Relaxed crystal structures

Sb16Se3 (R-3m), relaxed in r2SCAN+rVV10:
{"group": "R-3m", "cell": {"a": 4.267, "c": 107.549}, "sites": [["Sb", "6c", 0, 0, 0.0515], ["Sb", "6c", 0, 0, 0.1021], ["Sb", "6c", 0, 0, 0.1595], ["Sb", "6c", 0, 0, 0.2096], ["Sb", "6c", 0, 0, 0.2675], ["Sb", "6c", 0, 0, 0.3172], ["Sb", "6c", 0, 0, 0.4211], ["Sb", "6c", 0, 0, 0.4713], ["Se", "3a", 0, 0, 0], ["Se", "6c", 0, 0, 0.3628]]}

Bi16Te3 (R-3m), relaxed in r2SCAN+rVV10:
{"group": "R-3m", "cell": {"a": 4.495, "c": 114.868}, "sites": [["Bi", "6c", 0, 0, 0.0535], ["Bi", "6c", 0, 0, 0.1032], ["Bi", "6c", 0, 0, 0.1596], ["Bi", "6c", 0, 0, 0.209], ["Bi", "6c", 0, 0, 0.2657], ["Bi", "6c", 0, 0, 0.3162], ["Bi", "6c", 0, 0, 0.4224], ["Bi", "6c", 0, 0, 0.4718], ["Te", "3a", 0, 0, 0], ["Te", "6c", 0, 0, 0.3651]]}

Bi16Se3 (R-3m), relaxed in r2SCAN+rVV10:
{"group": "R-3m", "cell": {"a": 4.433, "c": 112.846}, "sites": [["Bi", "6c", 0, 0, 0.0486], ["Bi", "6c", 0, 0, 0.1004], ["Bi", "6c", 0, 0, 0.1594], ["Bi", "6c", 0, 0, 0.2107], ["Bi", "6c", 0, 0, 0.27], ["Bi", "6c", 0, 0, 0.3179], ["Bi", "6c", 0, 0, 0.4191], ["Bi", "6c", 0, 0, 0.4706], ["Se", "3a", 0, 0, 0], ["Se", "6c", 0, 0, 0.3614]]}

As16Te3 (R-3m), relaxed in r2SCAN+rVV10:
{"group": "R-3m", "cell": {"a": 3.826, "c": 105.454}, "sites": [["As", "6c", 0, 0, 0.0619], ["As", "6c", 0, 0, 0.1067], ["As", "6c", 0, 0, 0.1607], ["As", "6c", 0, 0, 0.2055], ["As", "6c", 0, 0, 0.2594], ["As", "6c", 0, 0, 0.315], ["As", "6c", 0, 0, 0.4282], ["As", "6c", 0, 0, 0.473], ["Te", "3a", 0, 0, 0], ["Te", "6c", 0, 0, 0.3675]]}
